Computed properties of KGaGeSe4 (I-4)

This crystal was built from KGaSnS4 (I-4; itself a constructed crystal) by replacing Sn by Ge, then replacing S by Se.

The geometry is from r2SCAN (our DFT code, 500 eV cutoff) under symmetry constraints. Values from the hybrid HSE06 (our DFT code), PBEsol (our DFT code) and the machine-learned potential PET-OMAD-S+D3(BJ) follow a separate relaxation.

Computing times, on virtual CPUs of a shared AMD EPYC server
Method | k-points | One run
r2SCAN (our DFT code) | 5×5×5 | 47 s on 1 CPU
PBEsol (our DFT code) | 5×5×5 | 32 s on 1 CPU
HSE06 (our DFT code) | 3×3×3 | 57 s on 1 CPU
HISS (our DFT code) | 3×3×3 | 61 s on 1 CPU
PET-OMAD-S+D3(BJ) | n/a | under 1 s on 1 CPU
One run is the wall time to compute the 7-atom cell from scratch, at fixed geometry with those k-points, plus any analysis of its bands, orbitals and charges, which differs between methods. Semilocal runs correct the energies, forces and stresses of HSE06 (our DFT code) and HISS (our DFT code) for a coarse k-mesh, and a single run's time leaves them out.

The HSE06 k-mesh is coarse, which can put its gap about 0.05 eV off.

{"space_group": "I-4 (No. 82)", "abc_angstrom": [6.928, 6.928, 8.715], "angles": [90, 90, 90], "sites": [["Se", "8g", 0.2238, 0.1767, 0.3501], ["K", "2a", 0, 0, 0], ["Ga", "2d", 0.5, 0, 0.25], ["Ge", "2b", 0, 0, 0.5]]}

K has 4 Se at 3.22 Å; Ga has 4 Se at 2.43 Å; Ge has 4 Se at 2.37 Å.

At 0 K, r2SCAN finds no imaginary vibration at the zone centre.

Property | r2SCAN | HSE06 | PBEsol | PET-OMAD-S+D3(BJ)
Band gap (eV) | 2.53 | 3.09 | 2.05 | n/a
Formation energy (eV/atom) | −0.764 | −0.743 | −0.616 | −0.582
Volume per atom (Å³) | 29.88 | 30.37 | 29.20 | 26.93
Mean static permittivity | 8.1 | n/a | 8.9 | n/a
Bulk modulus (GPa) | n/a | 20 | 18 | 20
Harmonic-mean electron mass (m_e) | n/a | 0.388 | n/a | n/a

In r2SCAN the gap is nearly direct; the valence edge is mainly Se p. AK13 in the program VASP disagrees on the harmonic-mean electron mass, giving 2.747 m_e. Local-orbital PBEsol+D3(BJ) in the program SIESTA disagrees on the harmonic-mean electron mass, giving 0.640 m_e.